Relaxed structures: P-62m TaN(10-10) on R3m InGaZnO4(11-20)

7 cells of TaN(10-10) on 2 of InGaZnO4(11-20), with [1-213] along [1-100]; the film is strained by −3.4% and −3.6% in the plane and +2.7% along its normal. The learned potential PET-MAD placed the film on the substrate, for up to three pairs of terminations. DFT then relaxed up to 6 Å on each side of the interface, with the rest of the substrate held and the rest of the film rigid, and the same atoms of each slab alone.

The interface (22 Ga, 22 In, 63 N, 88 O, 63 Ta and 22 Zn atoms), relaxed in r2SCAN+rVV10:
280
Lattice="5.7329 0 0 -1.911 17.1474 0 0 0 44.8" pbc="T T F"
O 3.889 4.18 6.959
O 3.836 7.833 6.989
O 0.067 12.754 6.959
O 0.014 16.407 6.989
O 0.313 2.14 7.069
O 1.783 5.733 7.102
O 2.224 10.713 7.069
O 3.694 14.306 7.102
In 1.935 3.436 7.217
Ga 3.629 6.018 7.231
In 3.846 12.01 7.217
Ga -0.193 14.592 7.231
Zn 0.366 0.28 7.328
Zn 2.277 8.854 7.328
O 2.913 2 8.63
In 4.801 3.05 8.63
O 1.027 8.067 8.598
Zn -0.905 8.566 8.611
O -0.908 10.573 8.63
In 0.979 11.623 8.63
O 2.938 16.641 8.598
Zn 1.006 17.14 8.611
Ga 0.924 6.088 8.711
Ga 2.835 14.662 8.711
O 4.77 6.097 8.774
O 0.949 14.671 8.774
O 0.88 4.138 8.943
O 2.791 12.712 8.943
O 3.869 8.072 10.323
O 0.047 16.645 10.323
O -0.022 1.939 10.36
In 1.912 2.963 10.386
O 3.788 4.095 10.354
Ga 3.816 6.053 10.391
O 1.916 6.177 10.368
Zn 1.932 8.552 10.38
O 1.889 10.513 10.36
In 3.823 11.536 10.386
O -0.034 12.669 10.354
Ga -0.006 14.627 10.391
O 3.827 14.751 10.368
Zn -1.89 17.125 10.38
Zn 2.867 0.006 12.016
O 2.867 1.974 12.016
In 4.777 3.033 12.016
O 0.956 4.107 12.016
Ga 0.956 6.055 12.016
O 4.777 6.074 12.016
O 0.956 8.024 12.016
Zn -0.956 8.58 12.016
O -0.956 10.547 12.016
In 0.956 11.607 12.016
O 2.867 12.68 12.016
O 0.955 14.647 12.016
Ga 2.867 14.629 12.016
O 2.867 16.597 12.016
Zn 0 0.006 13.671
O 0 1.974 13.671
In 1.911 3.033 13.671
O 3.822 4.107 13.671
O 1.911 6.074 13.671
Ga 3.822 6.055 13.671
O 3.822 8.024 13.671
Zn 1.911 8.58 13.671
O 1.911 10.547 13.671
In 3.822 11.607 13.671
O 0 12.68 13.671
Ga 0 14.629 13.671
O 3.822 14.647 13.671
O 0 16.597 13.671
Zn 2.867 0.006 15.326
O 2.867 1.974 15.326
In 4.777 3.033 15.326
O 0.956 4.107 15.326
Ga 0.956 6.055 15.326
O 4.777 6.074 15.326
O 0.956 8.024 15.326
Zn -0.956 8.58 15.326
O -0.956 10.547 15.326
In 0.956 11.607 15.326
O 2.867 12.68 15.326
O 0.955 14.647 15.326
Ga 2.867 14.629 15.326
O 2.867 16.597 15.326
Zn 0 0.006 16.981
O 0 1.974 16.981
In 1.911 3.033 16.981
O 3.822 4.107 16.981
O 1.911 6.074 16.981
Ga 3.822 6.055 16.981
O 3.822 8.024 16.981
Zn 1.911 8.58 16.981
O 1.911 10.547 16.981
In 3.822 11.607 16.981
O 0 12.68 16.981
Ga 0 14.629 16.981
O 3.822 14.647 16.981
O 0 16.597 16.981
Zn 2.867 0.006 18.636
O 2.867 1.974 18.636
In 4.777 3.033 18.636
O 0.956 4.107 18.636
Ga 0.956 6.055 18.636
O 4.777 6.074 18.636
O 0.956 8.024 18.636
Zn -0.956 8.58 18.636
O -0.956 10.547 18.636
In 0.956 11.607 18.636
O 2.867 12.68 18.636
O 0.955 14.647 18.636
Ga 2.867 14.629 18.636
O 2.867 16.597 18.636
Zn 0.098 0.023 20.159
O 1.9 10.486 20.177
O 3.883 14.622 20.186
O 0.094 1.992 20.291
In 1.975 3.096 20.305
O 1.905 6.07 20.325
In 3.784 11.559 20.273
O -0.02 12.671 20.292
Ga 0.023 14.621 20.281
O 0.045 16.612 20.311
O 3.909 4.099 20.392
Ga 3.835 6.041 20.353
O 3.826 7.968 20.358
Zn 1.883 8.542 20.362
O 2.925 16.644 21.712
In 0.87 11.525 21.823
Ga 2.948 14.599 21.817
O -1.015 10.437 21.871
O 2.852 12.685 21.938
O 1.047 14.727 21.873
Zn 1.102 17.101 21.89
O 2.897 1.913 22.009
In 4.927 2.841 21.966
O 1.052 4.133 21.998
Ga 0.986 6.027 22.027
O 0.93 7.908 22.112
Zn 4.627 8.498 22.093
O 4.735 6.167 22.171
O 1.934 10.363 23.046
O -1.493 14.931 23.085
Zn -1.846 16.747 23.423
In 3.601 11.463 23.542
O -0.076 12.48 23.534
Ga 0.169 14.36 23.529
In 2.237 3.005 23.721
O 4.319 3.764 23.683
Zn 1.256 8.845 23.808
Ga 4.173 5.584 23.873
O 5.376 1.373 24.021
O 2.288 6.091 23.981
O 3.652 8.592 24.131
O 1.67 16.435 24.233
Ta 0.133 2.625 25.62
N 4.726 6.373 25.584
N 0.453 8.879 25.617
Ta 0.048 12.323 25.561
Ta 4.512 0.232 25.698
Ta 1.517 5.056 25.705
Ta 2.957 7.464 25.693
Ta 4.375 9.779 25.688
N 3.012 13.884 25.745
Ta 1.39 14.911 25.708
N 1.893 1.657 25.787
N 1.691 11.398 25.753
N -1.42 16.4 25.77
N 3.184 4.096 25.865
Ta 0.077 7.455 27.106
Ta 1.61 0.192 27.194
Ta 3 2.618 27.224
Ta 4.395 5.029 27.198
Ta 1.447 9.934 27.169
Ta 2.784 12.407 27.166
Ta -1.621 14.87 27.157
N 3.5 10.393 27.434
N -0.884 12.85 27.386
N 3.683 0.631 27.512
N 5.079 3.06 27.48
N 0.716 5.497 27.51
N 2.108 7.939 27.481
N 0.429 15.326 27.454
N 1.502 1.847 28.535
N 2.885 4.295 28.544
N 4.278 6.737 28.476
N -0.082 9.163 28.457
N 1.289 11.634 28.487
N 2.628 14.086 28.495
N -1.768 16.543 28.516
Ta 3.627 8.705 28.74
Ta -0.74 11.163 28.718
Ta 0.595 13.613 28.723
Ta 5.213 1.378 28.784
Ta 0.852 3.822 28.788
Ta 2.24 6.265 28.778
Ta 1.945 16.068 28.76
N 4.092 0.394 30.305
Ta 2.346 1.374 30.308
N -0.275 2.849 30.311
Ta 3.715 3.825 30.315
N 1.095 5.304 30.309
Ta -0.648 6.281 30.292
N 2.476 7.753 30.289
Ta 0.722 8.727 30.283
N 3.849 10.191 30.275
Ta 2.094 11.172 30.292
N -0.53 12.64 30.275
Ta 3.451 13.621 30.292
N 0.824 15.084 30.288
Ta -0.925 16.07 30.298
Ta 5.225 1.377 31.818
Ta 0.857 3.827 31.818
Ta 2.222 6.277 31.818
Ta 3.587 8.726 31.818
Ta -0.781 11.176 31.818
Ta 0.584 13.625 31.818
Ta 1.949 16.075 31.818
N 1.528 1.837 32.107
N 2.893 4.287 32.107
N 4.258 6.736 32.107
N -0.11 9.186 32.107
N 1.255 11.635 32.107
N 2.62 14.085 32.107
N -1.748 16.535 32.107
N 3.71 0.612 33.09
N 5.075 3.062 33.09
N 0.707 5.511 33.09
N 2.072 7.961 33.09
N 3.437 10.411 33.09
N -0.931 12.86 33.09
N 0.434 15.31 33.09
Ta 1.679 0.145 33.388
Ta 3.044 2.594 33.388
Ta 4.409 5.044 33.388
Ta 0.041 7.493 33.388
Ta 1.406 9.943 33.388
Ta 2.771 12.393 33.388
Ta -1.597 14.842 33.388
Ta 4.535 0.15 34.89
N 1.921 1.616 34.936
Ta 0.167 2.6 34.89
N 3.286 4.065 34.936
Ta 1.532 5.049 34.89
N 4.651 6.515 34.936
Ta 2.897 7.499 34.89
N 0.283 8.965 34.936
Ta 4.262 9.948 34.89
N 1.648 11.414 34.936
Ta -0.106 12.398 34.89
N 3.013 13.864 34.936
Ta 1.259 14.848 34.89
N -1.355 16.313 34.936
Ta 1.743 0.11 36.456
Ta 3.108 2.56 36.456
Ta 4.473 5.01 36.456
Ta 0.105 7.459 36.456
Ta 1.47 9.909 36.456
Ta 2.835 12.358 36.456
Ta -1.533 14.808 36.456
N 3.791 0.568 36.785
N 5.156 3.018 36.785
N 0.788 5.467 36.785
N 2.153 7.917 36.785
N 3.518 10.367 36.785
N -0.85 12.816 36.785
N 0.515 15.266 36.785
Ta 5.431 1.26 37.834
N 1.663 1.765 37.797
Ta 1.063 3.71 37.834
N 3.028 4.215 37.797
Ta 2.428 6.159 37.834
N 4.393 6.664 37.797
Ta 3.793 8.609 37.834
N 0.025 9.114 37.797
Ta -0.575 11.058 37.834
N 1.39 11.564 37.797
Ta 0.79 13.508 37.834
N 2.755 14.013 37.797
Ta 2.155 15.958 37.834
N -1.613 16.463 37.797

The strained slab of P-62m TaN(10-10) alone (63 N and 63 Ta atoms), relaxed in r2SCAN+rVV10:
126
Lattice="5.7329 0 0 -1.911 17.1474 0 0 0 25.6" pbc="T T F"
Ta 4.552 0.151 6.751
N 1.859 1.66 6.825
Ta 0.184 2.601 6.751
N 3.225 4.109 6.824
Ta 1.55 5.05 6.752
N 4.588 6.559 6.825
Ta 2.914 7.5 6.751
N 0.221 9.008 6.825
Ta 4.28 9.949 6.751
N 1.586 11.458 6.825
Ta -0.089 12.399 6.751
N 2.951 13.908 6.825
Ta 1.277 14.848 6.751
N -1.417 16.357 6.825
Ta 1.64 0.177 8.233
Ta 3.005 2.626 8.233
Ta 4.37 5.076 8.233
Ta 0.002 7.525 8.233
Ta 1.367 9.975 8.233
Ta 2.732 12.425 8.233
Ta -1.636 14.874 8.233
N 3.716 0.621 8.524
N 5.081 3.07 8.524
N 0.713 5.52 8.524
N 2.078 7.97 8.524
N 3.443 10.419 8.524
N -0.925 12.869 8.524
N 0.44 15.319 8.524
N 1.514 1.855 9.581
N 2.879 4.305 9.581
N 4.244 6.755 9.581
N -0.124 9.204 9.581
N 1.241 11.654 9.581
N 2.606 14.104 9.581
N -1.762 16.553 9.581
Ta 5.218 1.385 9.835
Ta 0.85 3.834 9.835
Ta 2.215 6.284 9.835
Ta 3.58 8.734 9.835
Ta -0.788 11.183 9.835
Ta 0.577 13.633 9.835
Ta 1.942 16.082 9.835
N 4.086 0.412 11.367
Ta 2.336 1.393 11.373
N -0.282 2.862 11.367
Ta 3.701 3.843 11.373
N 1.083 5.312 11.367
Ta -0.667 6.292 11.373
N 2.448 7.761 11.367
Ta 0.698 8.742 11.373
N 3.813 10.211 11.367
Ta 2.063 11.192 11.373
N -0.555 12.661 11.367
Ta 3.428 13.641 11.373
N 0.81 15.11 11.367
Ta -0.94 16.091 11.373
Ta 5.21 1.391 12.893
Ta 0.842 3.841 12.893
Ta 2.207 6.291 12.893
Ta 3.572 8.74 12.893
Ta -0.796 11.19 12.893
Ta 0.569 13.639 12.893
Ta 1.934 16.089 12.893
N 1.513 1.851 13.182
N 2.878 4.301 13.182
N 4.243 6.75 13.182
N -0.125 9.2 13.182
N 1.24 11.649 13.182
N 2.605 14.099 13.182
N -1.763 16.549 13.182
N 3.696 0.626 14.165
N 5.061 3.076 14.165
N 0.693 5.525 14.165
N 2.058 7.975 14.165
N 3.423 10.425 14.165
N -0.945 12.874 14.165
N 0.42 15.324 14.165
Ta 1.665 0.159 14.463
Ta 3.03 2.608 14.463
Ta 4.395 5.058 14.463
Ta 0.027 7.508 14.463
Ta 1.392 9.957 14.463
Ta 2.757 12.407 14.463
Ta -1.611 14.856 14.463
Ta 4.52 0.164 15.965
N 1.907 1.63 16.011
Ta 0.152 2.614 15.965
N 3.272 4.079 16.011
Ta 1.517 5.063 15.965
N 4.637 6.529 16.011
Ta 2.882 7.513 15.965
N 0.269 8.979 16.011
Ta 4.247 9.963 15.965
N 1.634 11.428 16.011
Ta -0.121 12.412 15.965
N 2.999 13.878 16.011
Ta 1.244 14.862 15.965
N -1.369 16.328 16.011
Ta 1.728 0.124 17.531
Ta 3.093 2.574 17.531
Ta 4.458 5.024 17.531
Ta 0.09 7.473 17.531
Ta 1.455 9.923 17.531
Ta 2.82 12.372 17.531
Ta -1.548 14.822 17.531
N 3.776 0.582 17.86
N 5.141 3.032 17.86
N 0.773 5.481 17.86
N 2.138 7.931 17.86
N 3.503 10.381 17.86
N -0.865 12.83 17.86
N 0.5 15.28 17.86
Ta 5.416 1.274 18.908
N 1.649 1.779 18.871
Ta 1.048 3.724 18.908
N 3.014 4.229 18.871
Ta 2.413 6.173 18.908
N 4.379 6.679 18.871
Ta 3.778 8.623 18.908
N 0.011 9.128 18.871
Ta -0.59 11.072 18.908
N 1.376 11.578 18.871
Ta 0.775 13.522 18.908
N 2.741 14.027 18.871
Ta 2.14 15.972 18.908
N -1.627 16.477 18.871

The interface (22 Ga, 22 In, 63 N, 88 O, 63 Ta and 22 Zn atoms), relaxed in r2SCAN+rVV10:
280
Lattice="5.7329 0 0 -1.911 17.1474 0 0 0 44.8" pbc="T T F"
O 3.889 4.18 6.855
O 3.836 7.833 6.885
O 0.067 12.754 6.855
O 0.014 16.407 6.885
O 0.313 2.14 6.965
O 1.783 5.733 6.998
O 2.224 10.713 6.965
O 3.694 14.306 6.998
In 1.935 3.436 7.113
Ga 3.629 6.018 7.127
In 3.846 12.01 7.113
Ga -0.193 14.592 7.127
Zn 0.366 0.28 7.224
Zn 2.277 8.854 7.224
O 2.913 2 8.526
In 4.801 3.05 8.527
O 1.027 8.067 8.494
Zn -0.905 8.566 8.507
O -0.908 10.573 8.526
In 0.979 11.623 8.527
O 2.938 16.641 8.494
Zn 1.006 17.14 8.507
Ga 0.924 6.088 8.607
Ga 2.835 14.662 8.607
O 4.77 6.097 8.67
O 0.949 14.671 8.67
O 0.88 4.138 8.839
O 2.791 12.712 8.839
O 3.788 4.095 10.249
O 3.869 8.072 10.22
O -0.034 12.669 10.249
O 0.047 16.645 10.22
O -0.022 1.939 10.256
In 1.912 2.963 10.283
Ga 3.816 6.053 10.287
O 1.916 6.177 10.264
Zn 1.932 8.552 10.276
O 1.889 10.513 10.256
In 3.823 11.536 10.283
Ga -0.006 14.627 10.287
O 3.827 14.751 10.264
Zn -1.89 17.125 10.276
Zn 2.867 0.006 11.912
O 2.867 1.974 11.912
In 4.777 3.033 11.912
O 0.956 4.107 11.912
Ga 0.956 6.055 11.912
O 4.777 6.074 11.912
O 0.956 8.024 11.912
Zn -0.956 8.58 11.912
O -0.956 10.547 11.912
In 0.956 11.607 11.912
O 2.867 12.68 11.912
O 0.955 14.647 11.912
Ga 2.867 14.629 11.912
O 2.867 16.597 11.912
Zn 0 0.006 13.567
O 0 1.974 13.567
In 1.911 3.033 13.567
O 3.822 4.107 13.567
O 1.911 6.074 13.567
Ga 3.822 6.055 13.567
O 3.822 8.024 13.567
Zn 1.911 8.58 13.567
O 1.911 10.547 13.567
In 3.822 11.607 13.567
O 0 12.68 13.567
Ga 0 14.629 13.567
O 3.822 14.647 13.567
O 0 16.597 13.567
Zn 2.867 0.006 15.222
O 2.867 1.974 15.222
In 4.777 3.033 15.222
O 0.956 4.107 15.222
Ga 0.956 6.055 15.222
O 4.777 6.074 15.222
O 0.956 8.024 15.222
Zn -0.956 8.58 15.222
O -0.956 10.547 15.222
In 0.956 11.607 15.222
O 2.867 12.68 15.222
O 0.955 14.647 15.222
Ga 2.867 14.629 15.222
O 2.867 16.597 15.222
Zn 0 0.006 16.877
O 0 1.974 16.877
In 1.911 3.033 16.877
O 3.822 4.107 16.877
O 1.911 6.074 16.877
Ga 3.822 6.055 16.877
O 3.822 8.024 16.877
Zn 1.911 8.58 16.877
O 1.911 10.547 16.877
In 3.822 11.607 16.877
O 0 12.68 16.877
Ga 0 14.629 16.877
O 3.822 14.647 16.877
O 0 16.597 16.877
Zn 2.867 0.006 18.532
O 2.867 1.974 18.532
In 4.777 3.033 18.532
O 0.956 4.107 18.532
Ga 0.956 6.055 18.532
O 4.777 6.074 18.532
O 0.956 8.024 18.532
Zn -0.956 8.58 18.532
O -0.956 10.547 18.532
In 0.956 11.607 18.532
O 2.867 12.68 18.532
O 0.955 14.647 18.532
Ga 2.867 14.629 18.532
O 2.867 16.597 18.532
Zn 1.917 8.734 20.047
O 3.712 7.972 20.098
O -0.035 1.956 20.174
In 1.844 3.066 20.163
O 3.812 4.11 20.19
O 1.892 5.932 20.157
Ga 3.777 6.032 20.166
O 1.962 10.64 20.242
In 3.873 11.708 20.174
O 0.078 12.685 20.221
O 3.884 14.617 20.206
O 0.056 16.582 20.245
Zn -1.888 17.099 20.248
Ga 0.082 14.623 20.259
O 0.836 7.999 21.483
Zn -0.914 8.645 21.482
O -0.863 10.487 21.661
Zn 3.006 0.061 21.779
O 2.75 2.016 21.754
In 4.652 3.037 21.782
Ga 0.956 6.039 21.802
O 4.724 6.117 21.842
In 1.084 11.732 21.945
O 1.126 14.523 21.892
O 0.871 4.115 21.976
O 3.063 12.626 21.958
Ga 3.117 14.552 22.019
O 2.955 16.49 21.951
O 2.126 6.65 23.142
Zn 1.715 8.573 23.101
O 5.318 1.889 23.285
In 1.519 2.611 23.453
Ga 3.853 6.225 23.509
In 4.279 11.429 23.483
O -1.219 14.589 23.499
O 2.128 10.423 23.561
Ga 0.623 14.983 23.69
O 0.589 16.869 23.655
Zn 5.221 0.053 23.813
O 3.56 4.276 24.137
O 0.023 8.964 24.209
O 2.187 13.985 24.316
Ta 1.687 0.272 25.539
Ta 1.318 10.083 25.53
Ta 3.948 15.045 25.454
Ta 3.124 2.768 25.693
Ta -0.02 7.633 25.666
Ta 2.68 12.598 25.684
Ta 4.442 5.159 25.764
N 0.289 15.413 25.798
N 3.708 0.839 25.886
N 0.668 5.694 25.911
N 1.995 8.169 25.882
N 3.331 10.619 25.913
N -1.103 13.05 25.93
N 5.107 3.223 25.981
N 1.489 1.998 26.828
N 1.084 11.833 26.761
N -1.833 16.703 26.819
N 2.822 4.484 26.892
N 4.16 6.944 26.874
N -0.238 9.379 26.851
N 2.467 14.305 26.862
Ta 1.847 16.266 27.145
Ta 5.195 1.529 27.193
Ta 0.828 3.984 27.221
Ta 2.143 6.458 27.2
Ta 3.465 8.933 27.182
Ta -0.906 11.354 27.194
Ta 0.409 13.824 27.165
Ta 1.945 11.374 28.627
Ta 3.315 13.819 28.649
N 4.02 0.569 28.689
Ta 2.275 1.553 28.665
N -0.328 3.014 28.717
Ta 3.649 4.003 28.694
N 1.009 5.488 28.716
Ta 4.99 6.466 28.693
N 2.352 7.943 28.705
Ta 0.598 8.919 28.66
N 3.696 10.388 28.712
N -0.662 12.836 28.705
N 0.706 15.287 28.679
Ta -1.037 16.265 28.653
Ta 5.145 1.545 30.225
Ta 0.779 3.999 30.229
Ta 2.133 6.455 30.224
Ta 3.493 8.906 30.222
Ta -0.878 11.356 30.218
Ta 0.489 13.804 30.21
Ta 1.854 16.25 30.211
N 1.444 2.017 30.489
N 2.807 4.474 30.5
N 4.163 6.928 30.498
N -0.205 9.377 30.488
N 1.163 11.821 30.472
N 2.523 14.268 30.483
N -1.841 16.715 30.488
N 3.616 0.795 31.488
N 4.981 3.244 31.488
N 0.613 5.694 31.488
N 1.978 8.144 31.488
N 3.343 10.593 31.488
N -1.025 13.043 31.488
N 0.34 15.492 31.488
Ta 1.583 0.335 31.778
Ta 2.947 2.784 31.778
Ta 4.312 5.234 31.778
Ta -0.055 7.684 31.778
Ta 1.31 10.133 31.778
Ta 2.674 12.583 31.778
Ta 4.04 15.033 31.778
Ta 4.434 0.341 33.297
N 1.807 1.815 33.309
Ta 0.066 2.79 33.297
N 3.171 4.264 33.309
Ta 1.431 5.24 33.297
N 4.537 6.714 33.309
Ta 2.796 7.689 33.297
N 0.168 9.163 33.309
Ta 4.161 10.139 33.297
N 1.533 11.613 33.309
Ta -0.207 12.589 33.297
N 2.898 14.063 33.309
Ta 1.158 15.038 33.297
N -1.47 16.512 33.309
Ta 1.6 0.324 34.836
Ta 2.965 2.773 34.836
Ta 4.33 5.223 34.836
Ta -0.038 7.673 34.836
Ta 1.327 10.122 34.836
Ta 2.692 12.572 34.836
Ta 4.057 15.021 34.836
N 3.643 0.785 35.099
N 5.008 3.234 35.099
N 0.64 5.684 35.099
N 2.005 8.134 35.099
N 3.37 10.583 35.099
N -0.998 13.033 35.099
N 0.367 15.482 35.099
N 1.473 2.002 36.188
N 2.838 4.451 36.188
N 4.203 6.901 36.188
N -0.165 9.35 36.188
N 1.2 11.8 36.188
N 2.565 14.25 36.188
N -1.803 16.699 36.188
Ta 5.115 1.567 36.433
Ta 0.747 4.016 36.433
Ta 2.112 6.466 36.433
Ta 3.477 8.916 36.433
Ta -0.891 11.365 36.433
Ta 0.474 13.815 36.433
Ta 1.839 16.264 36.433
N 3.9 0.638 37.834
N 5.264 3.087 37.834
N 0.897 5.537 37.834
N 2.262 7.987 37.834
N 3.627 10.436 37.834
N -0.741 12.886 37.834
N 0.624 15.336 37.834
Ta 2.263 1.565 37.975
Ta 3.628 4.015 37.975
Ta 4.993 6.465 37.975
Ta 0.625 8.914 37.975
Ta 1.99 11.364 37.975
Ta 3.355 13.813 37.975
Ta -1.013 16.263 37.975

The strained slab of P-62m TaN(10-10) alone (63 N and 63 Ta atoms), relaxed in r2SCAN+rVV10:
126
Lattice="5.7329 0 0 -1.911 17.1474 0 0 0 25.6" pbc="T T F"
Ta 1.688 0.223 6.653
Ta 3.053 2.673 6.653
Ta 4.418 5.122 6.653
Ta 0.05 7.572 6.653
Ta 1.415 10.021 6.653
Ta 2.78 12.471 6.653
Ta -1.588 14.921 6.653
N 3.654 0.73 6.802
N 5.019 3.179 6.802
N 0.651 5.629 6.802
N 2.015 8.078 6.802
N 3.38 10.528 6.802
N -0.988 12.978 6.802
N 0.377 15.427 6.802
N 1.426 1.977 7.758
N 2.791 4.427 7.758
N 4.156 6.876 7.758
N -0.212 9.326 7.758
N 1.153 11.776 7.758
N 2.518 14.225 7.758
N -1.85 16.675 7.758
Ta 5.147 1.498 8.109
Ta 0.779 3.947 8.109
Ta 2.144 6.397 8.109
Ta 3.509 8.847 8.109
Ta -0.859 11.296 8.109
Ta 0.506 13.746 8.109
Ta 1.871 16.195 8.109
N 3.994 0.536 9.626
Ta 2.245 1.519 9.604
N 5.359 2.985 9.626
Ta 3.61 3.968 9.604
N 0.991 5.435 9.626
Ta 4.975 6.418 9.604
N 2.356 7.885 9.626
Ta 0.607 8.868 9.604
N 3.721 10.334 9.626
Ta 1.972 11.317 9.604
N -0.647 12.784 9.626
Ta 3.337 13.767 9.604
N 0.718 15.234 9.626
Ta -1.031 16.216 9.604
Ta 5.127 1.508 11.154
Ta 0.759 3.958 11.154
Ta 2.124 6.407 11.154
Ta 3.489 8.857 11.154
Ta -0.879 11.307 11.154
Ta 0.486 13.756 11.154
Ta 1.851 16.206 11.154
N 1.426 1.979 11.421
N 2.791 4.428 11.421
N 4.156 6.878 11.421
N -0.212 9.328 11.421
N 1.153 11.777 11.421
N 2.518 14.227 11.421
N -1.85 16.677 11.421
N 3.608 0.75 12.419
N 4.973 3.2 12.419
N 0.605 5.649 12.419
N 1.969 8.099 12.419
N 3.334 10.549 12.419
N -1.034 12.998 12.419
N 0.332 15.448 12.419
Ta 1.574 0.29 12.709
Ta 2.939 2.74 12.709
Ta 4.304 5.189 12.709
Ta -0.064 7.639 12.709
Ta 1.301 10.089 12.709
Ta 2.666 12.538 12.709
Ta 4.031 14.988 12.709
Ta 4.426 0.296 14.228
N 1.798 1.77 14.24
Ta 0.058 2.746 14.228
N 3.163 4.22 14.24
Ta 1.423 5.195 14.228
N 4.528 6.669 14.24
Ta 2.788 7.645 14.228
N 0.16 9.119 14.24
Ta 4.153 10.095 14.228
N 1.525 11.568 14.24
Ta -0.215 12.544 14.228
N 2.89 14.018 14.24
Ta 1.15 14.994 14.228
N -1.478 16.468 14.24
Ta 1.591 0.279 15.767
Ta 2.956 2.729 15.767
Ta 4.321 5.178 15.767
Ta -0.047 7.628 15.767
Ta 1.318 10.078 15.767
Ta 2.683 12.527 15.767
Ta 4.048 14.977 15.767
N 3.635 0.74 16.029
N 5 3.19 16.029
N 0.632 5.639 16.029
N 1.997 8.089 16.029
N 3.362 10.539 16.029
N -1.006 12.988 16.029
N 0.359 15.438 16.029
N 1.464 1.957 17.119
N 2.829 4.407 17.119
N 4.194 6.856 17.119
N -0.174 9.306 17.119
N 1.191 11.755 17.119
N 2.556 14.205 17.119
N -1.812 16.655 17.119
Ta 5.106 1.522 17.364
Ta 0.738 3.972 17.364
Ta 2.103 6.421 17.364
Ta 3.468 8.871 17.364
Ta -0.9 11.321 17.364
Ta 0.465 13.77 17.364
Ta 1.83 16.22 17.364
N 3.891 0.593 18.765
N 5.256 3.043 18.765
N 0.888 5.492 18.765
N 2.253 7.942 18.765
N 3.618 10.392 18.765
N -0.75 12.841 18.765
N 0.615 15.291 18.765
Ta 2.254 1.521 18.907
Ta 3.619 3.97 18.907
Ta 4.984 6.42 18.907
Ta 0.616 8.87 18.907
Ta 1.981 11.319 18.907
Ta 3.346 13.769 18.907
Ta -1.022 16.218 18.907
